Relaxed crystal structures

Ba6Bi3O (Cmc21), relaxed in r2SCAN+rVV10:
{"group": "Cmc2_1", "cell": {"a": 13.512, "b": 16.732, "c": 8.026}, "sites": [["Ba", "4a", 0, 0.0478, 0], ["Ba", "4a", 0, 0.2126, 0.4359], ["Ba", "8b", 0.1459, 0.2569, 0.9859], ["Ba", "8b", 0.1534, 0.4836, 0.4377], ["Bi", "4a", 0, 0.3767, 0.7173], ["Bi", "8b", 0.1783, 0.105, 0.6691], ["O", "4a", 0, 0.1859, 0.1195]]}

Cs5BiHfO3 (Cmc21), relaxed in r2SCAN+rVV10:
{"group": "Cmc2_1", "cell": {"a": 10.873, "b": 22.757, "c": 6.05}, "sites": [["Cs", "4a", 0, 0.1691, 0.37], ["Cs", "8b", 0.2776, 0.0597, 0.4725], ["Cs", "8b", 0.2795, 0.1848, 0.9436], ["Hf", "4a", 0, 0.0408, -0.0361], ["Bi", "4a", 0, 0.3044, 0.9367], ["O", "4a", 0, -0.0361, 0.1282], ["O", "8b", 0.1432, 0.08, 1.0681]]}

Cs5BiTaO3 (Cmc21), relaxed in r2SCAN+rVV10:
{"group": "Cmc2_1", "cell": {"a": 11.261, "b": 15.745, "c": 9.705}, "sites": [["Cs", "4a", 0, -0.0682, 0.96], ["Cs", "8b", 0.33, 0.0416, 0.6808], ["Cs", "8b", 0.2314, 0.2086, 0.0889], ["Ta", "4a", 0, 0.1762, -0.1954], ["Bi", "4a", 0, 0.3539, -0.139], ["O", "4a", 0, 0.116, -0.0337], ["O", "8b", 0.1301, 0.1462, 0.7011]]}

Cs5BiTaO3 (Cmc21), no spin, relaxed in r2SCAN+rVV10:
{"group": "Cmc2_1", "cell": {"a": 11.313, "b": 17.691, "c": 8.002}, "sites": [["Cs", "4a", 0, 0.5294, 0.15], ["Cs", "8b", 0.1813, 0.1278, 0.1096], ["Cs", "8b", 0.1708, 0.8321, 0.1153], ["Ta", "4a", 0, 0.3081, -0.05], ["Bi", "4a", 0, 0.3116, 0.3065], ["O", "4a", 0, 0.2079, 0.8883], ["O", "8b", 0.1309, 0.3556, 0.8642]]}

Cs5BiWO3 (Cmc21), relaxed in r2SCAN+rVV10:
{"group": "Cmc2_1", "cell": {"a": 11.695, "b": 18.035, "c": 7.888}, "sites": [["Cs", "4a", 0, 0.5392, 0.15], ["Cs", "8b", 0.1765, 0.1148, 0.1056], ["Cs", "8b", 0.1804, 0.8254, 0.1007], ["W", "4a", 0, 0.2898, 0.927], ["Bi", "4a", 0, 0.3082, 0.2691], ["O", "4a", 0, 0.1925, 0.881], ["O", "8b", 0.1251, 0.3313, 0.8362]]}

Cs4KBiTaO3 (Cmc21), relaxed in r2SCAN+rVV10:
{"group": "Cmc2_1", "cell": {"a": 11.378, "b": 16.9, "c": 7.917}, "sites": [["K", "4a", 0, 0.5404, 0.18], ["Cs", "8b", 0.1783, 0.1128, 0.1212], ["Cs", "8b", 0.1715, 0.8205, 0.1286], ["Ta", "4a", 0, 0.3076, 0.9621], ["Bi", "4a", 0, 0.3294, 0.3184], ["O", "4a", 0, 0.2008, 0.9178], ["O", "8b", 0.13, 0.3506, 0.8601]]}

Cs5BiNbO3 (Cmc21), relaxed in r2SCAN+rVV10:
{"group": "Cmc2_1", "cell": {"a": 11.286, "b": 17.67, "c": 8.011}, "sites": [["Cs", "4a", 0, 0.5281, 0.15], ["Cs", "8b", 0.1819, 0.1291, 0.1102], ["Cs", "8b", 0.1707, 0.8341, 0.1164], ["Nb", "4a", 0, 0.3093, 0.9501], ["Bi", "4a", 0, 0.3109, 0.3083], ["O", "4a", 0, 0.2091, 0.888], ["O", "8b", 0.1311, 0.3578, 0.8679]]}

Cs4NaBiNbO3 (Cmc21), relaxed in r2SCAN+rVV10:
{"group": "Cmc2_1", "cell": {"a": 10.588, "b": 14.705, "c": 9.679}, "sites": [["Na", "4a", 0, 0.9626, 0.195], ["Cs", "8b", 0.2829, 0.0171, 0.9025], ["Cs", "8b", 0.3052, 0.2307, 0.2663], ["Nb", "4a", 0, 0.1471, 0.0694], ["Bi", "4a", 0, 0.3387, 0.1137], ["O", "4a", 0, 0.125, -0.1184], ["O", "8b", 0.1382, 0.0881, 1.1427]]}

Cs4RbBiNbO3 (Cmc21), relaxed in r2SCAN+rVV10:
{"group": "Cmc2_1", "cell": {"a": 11.357, "b": 17.216, "c": 7.979}, "sites": [["Rb", "4a", 0, 0.5349, 0.165], ["Cs", "8b", 0.1787, 0.12, 0.1162], ["Cs", "8b", 0.1717, 0.8258, 0.1223], ["Nb", "4a", 0, 0.3073, 0.9536], ["Bi", "4a", 0, 0.3198, 0.3115], ["O", "4a", 0, 0.2032, 0.9031], ["O", "8b", 0.1307, 0.3527, 0.8613]]}

Cs4RbBiNbO3 (Pca21), relaxed in r2SCAN+rVV10:
{"group": "Pca2_1", "cell": {"a": 17.885, "b": 11.072, "c": 7.92}, "sites": [["Cs", "4a", 0.0641, 0.0941, 0], ["Cs", "4a", 0.0808, 0.4879, 0.502], ["Cs", "4a", 0.12, 0.0861, 0.4888], ["Cs", "4a", 0.1332, 0.4335, 0.9989], ["Rb", "4a", 0.2315, 0.756, 0.4815], ["Bi", "4a", 0.0666, 0.7568, 0.1745], ["Nb", "4a", 0.0701, 0.7494, 0.8145], ["O", "4a", 0.0139, 0.3256, 0.2317], ["O", "4a", 0.0742, 0.9029, 0.729], ["O", "4a", 0.1529, 0.6606, 0.7538]]}

Cs4RbBiNbO3 (Pnnm), relaxed in r2SCAN+rVV10:
{"group": "Pnnm", "cell": {"a": 7.963, "b": 17.026, "c": 11.297}, "sites": [["Rb", "4g", 0.2753, 0.4735, 0], ["Cs", "8h", 0.7396, 0.1244, 0.1812], ["Cs", "8h", 0.7429, 0.3348, 0.3297], ["Nb", "4g", 0.5776, 0.314, 0], ["Bi", "4g", 0.9374, 0.3175, 0], ["O", "4g", 0.5156, 0.2099, 0], ["O", "8h", 0.4952, 0.3652, 0.1304]]}

Cs4RbBiNbO3 (P21/c), relaxed in r2SCAN+rVV10:
{"group": "P2_1/n", "cell": {"a": 11.165, "b": 7.874, "c": 16.98, "beta": 99.38}, "sites": [["Cs", "4e", 0.3572, 0.2462, 0.8201], ["Cs", "4e", 0.7508, 0.7002, 0.9265], ["Cs", "4e", 0.3746, 0.7457, 0.8708], ["Cs", "4e", 0.6938, 0.2202, 0.7925], ["Rb", "4e", 0.0987, 0.8005, 0.9819], ["Bi", "4e", 0.0398, 0.4298, 0.8477], ["Nb", "4e", 1.0107, 0.0779, 0.8145], ["O", "4e", 0.5599, 0.5443, 0.7902], ["O", "4e", 0.1594, -0.0262, 0.8307], ["O", "4e", 0.9124, -0.0171, 0.8803]]}

Cs4KBiTaO3 (Pca21), no spin, relaxed in r2SCAN+rVV10:
{"group": "Pca2_1", "cell": {"a": 17.683, "b": 11.153, "c": 7.842}, "sites": [["Cs", "4a", 0.0701, 0.0947, -0.0045], ["Cs", "4a", 0.084, 0.4863, 0.5066], ["Cs", "4a", 0.1167, 0.0734, 0.4839], ["Cs", "4a", 0.1297, 0.4328, 1], ["K", "4a", 0.2344, 0.7428, 0.4704], ["Bi", "4a", 0.0709, 0.7556, 0.1769], ["Ta", "4a", 0.0695, 0.7511, 0.815], ["O", "4a", 0.0114, 0.3358, 0.2348], ["O", "4a", 0.0612, 0.905, 0.7344], ["O", "4a", 0.1568, 0.6768, 0.7419]]}

Cs5BiHfO3 (Cmc21), relaxed in r2SCAN+rVV10:
{"group": "Cmc2_1", "cell": {"a": 9.58, "b": 25.753, "c": 5.94}, "sites": [["Cs", "4a", 0, 0.2005, 0.46], ["Cs", "8b", 0.2815, 0.0729, 0.4915], ["Cs", "8b", 0.2462, 0.1699, -0.0157], ["Hf", "4a", 0, 0.0248, 0.0719], ["Bi", "4a", 0, 0.2964, -0.0249], ["O", "4a", 0, 0.0969, 1.1517], ["O", "8b", 0.1356, -0.0091, 0.3041]]}

Cs5BiHfO3 (P21/m), relaxed in r2SCAN+rVV10:
{"group": "P2_1/m", "cell": {"a": 6.733, "b": 5.999, "c": 16.019, "beta": 99.33}, "sites": [["Cs", "2e", 0.0142, 0.25, 0.4236], ["Cs", "2e", 0.1734, 0.25, 0.6954], ["Cs", "2e", 0.29, 0.25, 0.0026], ["Cs", "2e", 0.4344, 0.25, 0.2996], ["Cs", "2e", 0.7726, 0.25, 0.8384], ["Bi", "2e", 0.8419, 0.25, 0.1521], ["Hf", "2e", 0.552, 0.25, 0.5357], ["O", "2e", 0.7138, 0.25, 0.6451], ["O", "4f", 0.3398, 0.5012, 0.5371]]}
